Relaxed structures: ScAg3As2O8

A uniaxial stress strained ScAg3As2O8 along [010]. Positive strain is tensile. Indices refer to the conventional cell of the ordered crystal (C2/m). The atoms and the rest of the lattice relaxed, so that the only stress is the imposed one.

ScAg3As2O8 (C2/m), relaxed in r2SCAN (our DFT code):
{"group": "C2/m", "cell": {"a": 9.065, "b": 5.735, "c": 7.209, "beta": 94.27}, "sites": [["Ag", "2a", 0, 0, 0], ["Ag", "4i", 0.1735, 0.5, 0.1992], ["As", "4i", 0.1592, 0.5, 0.7096], ["O", "4i", 0.2281, 0, 0.4659], ["O", "4i", 0.2404, 0, 0.0853], ["O", "8j", 0.0441, 0.2646, 0.7003], ["Sc", "2c", 0, 0, 0.5]]}

ScAg3As2O8 (C2/m), relaxed in r2SCAN+D3(BJ)-ATM+SOC (our DFT code):
{"group": "C2/m", "cell": {"a": 9.043, "b": 5.716, "c": 7.181, "beta": 94.19}, "sites": [["Ag", "2a", 0, 0, 0], ["Ag", "4i", 0.174, 0.5, 0.1993], ["As", "4i", 0.1588, 0.5, 0.7096], ["O", "4i", 0.2288, 0, 0.4672], ["O", "4i", 0.2401, 0, 0.0853], ["O", "8j", 0.0433, 0.2644, 0.7009], ["Sc", "2c", 0, 0, 0.5]]}

ScAg3As2O8 (C2/m), relaxed in TM (VASP):
{"group": "C2/m", "cell": {"a": 9.062, "b": 5.71, "c": 7.231, "beta": 93.71}, "sites": [["Ag", "2a", 0, 0, 0], ["Ag", "4i", 0.1757, 0.5, 0.1949], ["As", "4i", 0.1572, 0.5, 0.7068], ["O", "4i", 0.2316, 0, 0.4752], ["O", "4i", 0.2386, 0, 0.089], ["O", "8j", 0.039, 0.2622, 0.7033], ["Sc", "2c", 0, 0, 0.5]]}

ScAg3As2O8 (C2/m), +1% uniaxial strain along [010], relaxed in r2SCAN (our DFT code):
{"group": "C2/m", "cell": {"a": 9.048, "b": 5.792, "c": 7.187, "beta": 94.44}, "sites": [["Ag", "2a", 0, 0, 0], ["Ag", "4i", 0.1742, 0.5, 0.2004], ["As", "4i", 0.1586, 0.5, 0.7095], ["O", "4i", 0.2282, 0, 0.466], ["O", "4i", 0.2406, 0, 0.0845], ["O", "8j", 0.0441, 0.2658, 0.6995], ["Sc", "2c", 0, 0, 0.5]]}

ScAg3As2O8 (C2/m), +1% uniaxial strain along [010], relaxed in PBEsol (our DFT code):
{"group": "C2/m", "cell": {"a": 9.067, "b": 5.805, "c": 7.057, "beta": 95.32}, "sites": [["Ag", "2a", 0, 0, 0], ["Ag", "4i", 0.1681, 0.5, 0.2018], ["As", "4i", 0.1604, 0.5, 0.7123], ["O", "4i", 0.2269, 0, 0.467], ["O", "4i", 0.2373, 0, 0.0745], ["O", "8j", 0.0442, 0.2659, 0.7014], ["Sc", "2c", 0, 0, 0.5]]}

ScAg3As2O8 (C2/m), +1% uniaxial strain along [010], relaxed in r2SCAN+D3(BJ)-ATM+SOC (our DFT code):
{"group": "C2/m", "cell": {"a": 9.024, "b": 5.773, "c": 7.16, "beta": 94.38}, "sites": [["Ag", "2a", 0, 0, 0], ["Ag", "4i", 0.1746, 0.5, 0.2003], ["As", "4i", 0.1582, 0.5, 0.7094], ["O", "4i", 0.2288, 0, 0.4673], ["O", "4i", 0.2404, 0, 0.0846], ["O", "8j", 0.0433, 0.2655, 0.7001], ["Sc", "2c", 0, 0, 0.5]]}

ScAg3As2O8 (C2/m), +1% uniaxial strain along [010], relaxed in TM (VASP):
{"group": "C2/m", "cell": {"a": 9.05, "b": 5.767, "c": 7.207, "beta": 94.04}, "sites": [["Ag", "2a", 0, 0, 0], ["Ag", "4i", 0.1752, 0.5, 0.1954], ["As", "4i", 0.1568, 0.5, 0.7066], ["O", "4i", 0.2315, 0, 0.4749], ["O", "4i", 0.2387, 0, 0.0877], ["O", "8j", 0.0393, 0.2634, 0.7024], ["Sc", "2c", 0, 0, 0.5]]}

ScAg3As2O8 (C2/m), +2% uniaxial strain along [010], relaxed in r2SCAN (our DFT code):
{"group": "C2/m", "cell": {"a": 9.029, "b": 5.85, "c": 7.168, "beta": 94.62}, "sites": [["Ag", "2a", 0, 0, 0], ["Ag", "4i", 0.1748, 0.5, 0.2014], ["As", "4i", 0.1579, 0.5, 0.7094], ["O", "4i", 0.2282, 0, 0.466], ["O", "4i", 0.2408, 0, 0.0838], ["O", "8j", 0.044, 0.2669, 0.6988], ["Sc", "2c", 0, 0, 0.5]]}

ScAg3As2O8 (C2/m), +2% uniaxial strain along [010], relaxed in PBEsol (our DFT code):
{"group": "C2/m", "cell": {"a": 9.046, "b": 5.863, "c": 7.04, "beta": 95.48}, "sites": [["Ag", "2a", 0, 0, 0], ["Ag", "4i", 0.1691, 0.5, 0.2031], ["As", "4i", 0.1596, 0.5, 0.7122], ["O", "4i", 0.2269, 0, 0.4668], ["O", "4i", 0.2376, 0, 0.0739], ["O", "8j", 0.0441, 0.2669, 0.7007], ["Sc", "2c", 0, 0, 0.5]]}

ScAg3As2O8 (C2/m), +2% uniaxial strain along [010], relaxed in r2SCAN+D3(BJ)-ATM+SOC (our DFT code):
{"group": "C2/m", "cell": {"a": 9.006, "b": 5.83, "c": 7.141, "beta": 94.56}, "sites": [["Ag", "2a", 0, 0, 0], ["Ag", "4i", 0.1751, 0.5, 0.2013], ["As", "4i", 0.1575, 0.5, 0.7092], ["O", "4i", 0.2288, 0, 0.4673], ["O", "4i", 0.2406, 0, 0.0839], ["O", "8j", 0.0433, 0.2666, 0.6994], ["Sc", "2c", 0, 0, 0.5]]}

ScAg3As2O8 (C2/m), +2% uniaxial strain along [010], relaxed in TM (VASP):
{"group": "C2/m", "cell": {"a": 9.035, "b": 5.824, "c": 7.186, "beta": 94.32}, "sites": [["Ag", "2a", 0, 0, 0], ["Ag", "4i", 0.175, 0.5, 0.196], ["As", "4i", 0.1563, 0.5, 0.7065], ["O", "4i", 0.2314, 0, 0.4747], ["O", "4i", 0.2388, 0, 0.0867], ["O", "8j", 0.0394, 0.2645, 0.7016], ["Sc", "2c", 0, 0, 0.5]]}

ScAg3As2O8 (C2/m), +3% uniaxial strain along [010], relaxed in r2SCAN (our DFT code):
{"group": "C2/m", "cell": {"a": 9.011, "b": 5.907, "c": 7.151, "beta": 94.79}, "sites": [["Ag", "2a", 0, 0, 0], ["Ag", "4i", 0.1754, 0.5, 0.2025], ["As", "4i", 0.1573, 0.5, 0.7093], ["O", "4i", 0.2281, 0, 0.4659], ["O", "4i", 0.241, 0, 0.0831], ["O", "8j", 0.044, 0.268, 0.6982], ["Sc", "2c", 0, 0, 0.5]]}

ScAg3As2O8 (C2/m), +3% uniaxial strain along [010], relaxed in PBEsol (our DFT code):
{"group": "C2/m", "cell": {"a": 9.024, "b": 5.92, "c": 7.026, "beta": 95.62}, "sites": [["Ag", "2a", 0, 0, 0], ["Ag", "4i", 0.1699, 0.5, 0.2042], ["As", "4i", 0.1588, 0.5, 0.7121], ["O", "4i", 0.2268, 0, 0.4666], ["O", "4i", 0.2379, 0, 0.0733], ["O", "8j", 0.044, 0.2679, 0.7], ["Sc", "2c", 0, 0, 0.5]]}

ScAg3As2O8 (C2/m), +3% uniaxial strain along [010], relaxed in r2SCAN+D3(BJ)-ATM+SOC (our DFT code):
{"group": "C2/m", "cell": {"a": 8.987, "b": 5.887, "c": 7.124, "beta": 94.74}, "sites": [["Ag", "2a", 0, 0, 0], ["Ag", "4i", 0.1756, 0.5, 0.2021], ["As", "4i", 0.1569, 0.5, 0.7091], ["O", "4i", 0.2288, 0, 0.4672], ["O", "4i", 0.2407, 0, 0.0832], ["O", "8j", 0.0433, 0.2677, 0.6987], ["Sc", "2c", 0, 0, 0.5]]}

ScAg3As2O8 (C2/m), +3% uniaxial strain along [010], relaxed in TM (VASP):
{"group": "C2/m", "cell": {"a": 9.02, "b": 5.881, "c": 7.165, "beta": 94.63}, "sites": [["Ag", "2a", 0, 0, 0], ["Ag", "4i", 0.1746, 0.5, 0.1967], ["As", "4i", 0.1559, 0.5, 0.7065], ["O", "4i", 0.2312, 0, 0.4742], ["O", "4i", 0.2388, 0, 0.0855], ["O", "8j", 0.0397, 0.2656, 0.7008], ["Sc", "2c", 0, 0, 0.5]]}

ScAg3As2O8 (C2/m), +3% uniaxial strain along [010], other dimensions held, relaxed in r2SCAN (our DFT code):
{"group": "C2/m", "cell": {"a": 9.066, "b": 5.907, "c": 7.209, "beta": 94.27}, "sites": [["Ag", "2a", 0, 0, 0], ["Ag", "4i", 0.1765, 0.5, 0.2031], ["As", "4i", 0.1577, 0.5, 0.7096], ["O", "4i", 0.2272, 0, 0.4644], ["O", "4i", 0.2419, 0, 0.0847], ["O", "8j", 0.0448, 0.2679, 0.6978], ["Sc", "2c", 0, 0, 0.5]]}

ScAg3As2O8 (C2/m), +3% uniaxial strain along [010], other dimensions held, relaxed in PBEsol (our DFT code):
{"group": "C2/m", "cell": {"a": 9.088, "b": 5.92, "c": 7.076, "beta": 95.16}, "sites": [["Ag", "2a", 0, 0, 0], ["Ag", "4i", 0.1711, 0.5, 0.2055], ["As", "4i", 0.1594, 0.5, 0.7126], ["O", "4i", 0.2259, 0, 0.4651], ["O", "4i", 0.2385, 0, 0.0747], ["O", "8j", 0.0449, 0.2679, 0.6997], ["Sc", "2c", 0, 0, 0.5]]}

ScAg3As2O8 (C2/m), +3% uniaxial strain along [010], other dimensions held, relaxed in r2SCAN+D3(BJ)-ATM+SOC (our DFT code):
{"group": "C2/m", "cell": {"a": 9.043, "b": 5.887, "c": 7.181, "beta": 94.19}, "sites": [["Ag", "2a", 0, 0, 0], ["Ag", "4i", 0.1769, 0.5, 0.2031], ["As", "4i", 0.1573, 0.5, 0.7095], ["O", "4i", 0.2279, 0, 0.4657], ["O", "4i", 0.2417, 0, 0.0847], ["O", "8j", 0.0439, 0.2676, 0.6984], ["Sc", "2c", 0, 0, 0.5]]}

ScAg3As2O8 (C2/m), +3% uniaxial strain along [010], other dimensions held, relaxed in TM (VASP):
{"group": "C2/m", "cell": {"a": 9.061, "b": 5.881, "c": 7.232, "beta": 93.7}, "sites": [["Ag", "2a", 0, 0, 0], ["Ag", "4i", 0.1787, 0.5, 0.1993], ["As", "4i", 0.1554, 0.5, 0.7072], ["O", "4i", 0.2307, 0, 0.4729], ["O", "4i", 0.2405, 0, 0.088], ["O", "8j", 0.0395, 0.2653, 0.7006], ["Sc", "2c", 0, 0, 0.5]]}
